Relaxed crystal structures

Li2GeWO6 (R3), relaxed in r2SCAN+rVV10:
{"group": "R3", "cell": {"a": 5.003, "c": 13.977}, "sites": [["Li", "3a", 0, 0, 0.37], ["Li", "3a", 0, 0, 0.6523], ["Ge", "3a", 0, 0, 0.1548], ["W", "3a", 0, 0, 0.8571], ["O", "9b", 0.3155, 0.0269, 0.2486], ["O", "9b", 0.6798, 0.9646, 0.7629]]}

Li2TiGeO5 (P1), relaxed in r2SCAN+rVV10:
{"group": "P1", "cell": {"a": 4.509, "b": 5.364, "c": 5.595, "alpha": 81.49, "beta": 65.84, "gamma": 64.66}, "sites": [["Ti", "1a", 0, 0, 0], ["Ge", "1a", 0.2002, 0.4062, 0.2098], ["Li", "1a", 0.381, 0.7906, 0.4163], ["Li", "1a", 0.7919, 0.604, 0.7791], ["O", "1a", 0.1076, 0.1112, 0.2449], ["O", "1a", 0.1974, 0.5228, 0.4761], ["O", "1a", 0.3785, 0.8948, 0.726], ["O", "1a", 0.6313, 0.3068, 0.9494], ["O", "1a", 0.8864, 0.6864, 0.1008]]}

Li2GeSiO5 (P1), relaxed in r2SCAN+rVV10:
{"group": "P1", "cell": {"a": 4.389, "b": 4.965, "c": 5.878, "alpha": 85.65, "beta": 69, "gamma": 63.69}, "sites": [["Si", "1a", 0, 0, 0], ["Ge", "1a", 0.1916, 0.412, 0.2096], ["Li", "1a", 0.292, 0.8405, 0.4654], ["Li", "1a", 0.7763, 0.5937, 0.7686], ["O", "1a", 0.0753, 0.1093, 0.2272], ["O", "1a", 0.1754, 0.5185, 0.4801], ["O", "1a", 0.3377, 0.902, 0.7545], ["O", "1a", 0.6342, 0.2847, 0.9756], ["O", "1a", 0.8898, 0.7189, 0.0959]]}

Li3ScGeO5 (P1), relaxed in r2SCAN+rVV10:
{"group": "P1", "cell": {"a": 4.484, "b": 5.547, "c": 5.378, "alpha": 78.69, "beta": 64.96, "gamma": 66.13}, "sites": [["Sc", "1a", 0, 0, 0], ["Ge", "1a", 0.1909, 0.4026, 0.2173], ["Li", "1a", 0.3999, 0.786, 0.4215], ["Li", "1a", 0.5743, 0.2124, 0.6067], ["Li", "1a", 0.7862, 0.6106, 0.7907], ["O", "1a", 0.0573, 0.1267, 0.3019], ["O", "1a", 0.2323, 0.4977, 0.4849], ["O", "1a", 0.4384, 0.9119, 0.7076], ["O", "1a", 0.6009, 0.3118, 0.9303], ["O", "1a", 0.8791, 0.6691, 0.1097]]}

RbLiGeO3 (P21), relaxed in r2SCAN:
{"group": "P2_1", "cell": {"a": 5.989, "b": 4.869, "c": 6.372, "beta": 95.98}, "sites": [["Rb", "2a", 0.2555, 0.408, 0.5648], ["Li", "2a", 0.3904, 0.5742, 0.093], ["Ge", "2a", 0.1609, -0.0074, 0.048], ["O", "2a", 0.1181, 0.3571, 0.0333], ["O", "2a", 0.3432, 0.8822, 0.8721], ["O", "2a", 0.2528, 0.8761, 0.2963]]}

Li2GeSiO5 (Cm), relaxed in r2SCAN+rVV10:
{"group": "Cm", "cell": {"a": 8.884, "b": 5.552, "c": 5.618, "beta": 119.39}, "sites": [["Li", "4b", 0, 0.2379, 0], ["Ge", "2a", 0.2406, 0, 0.4785], ["Si", "2a", 0.8785, 0, 0.4408], ["O", "2a", 0.0092, 0, 0.3088], ["O", "2a", 0.3678, 0, 0.819], ["O", "2a", 0.9756, 0, 0.76], ["O", "4b", 0.2526, 0.262, 0.3035]]}

Li2GeSiO5 (Cm), relaxed in r2SCAN+rVV10:
{"group": "Cm", "cell": {"a": 9.006, "b": 5.541, "c": 5.886, "beta": 122.55}, "sites": [["Li", "4b", 0, 0.2484, 0], ["Si", "2a", 0.2437, 0, 0.4634], ["Ge", "2a", 0.8976, 0, 0.467], ["O", "2a", 0.0261, 0, 0.3212], ["O", "2a", 0.3677, 0, 0.7787], ["O", "2a", 1.0048, 0, 0.8034], ["O", "4b", 0.2592, 0.2446, 0.314]]}

Li2GeSiO4 (Cm), relaxed in r2SCAN:
{"group": "Cm", "cell": {"a": 8.866, "b": 5.532, "c": 5.545, "beta": 118.87}, "sites": [["Li", "4b", 0.02, 0.2187, 0], ["Ge", "2a", 0.2624, 0, 0.4963], ["Si", "2a", 0.88, 0, 0.4033], ["O", "2a", 0.0197, 0, 0.287], ["O", "2a", 0.9707, 0, 0.729], ["O", "4b", 0.2585, 0.2589, 0.2706]]}

Li2GeSiO5 (Cm), relaxed in r2SCAN:
{"group": "Cm", "cell": {"a": 9.038, "b": 5.547, "c": 5.945, "beta": 122.77}, "sites": [["Li", "4b", 0, 0.2488, 0], ["Si", "2a", 0.2413, 0, 0.4673], ["Ge", "2a", 0.8956, 0, 0.4703], ["O", "2a", 0.0242, 0, 0.3271], ["O", "2a", 0.3666, 0, 0.78], ["O", "2a", 0.0027, 0, 0.8044], ["O", "4b", 0.2567, 0.2445, 0.3191]]}
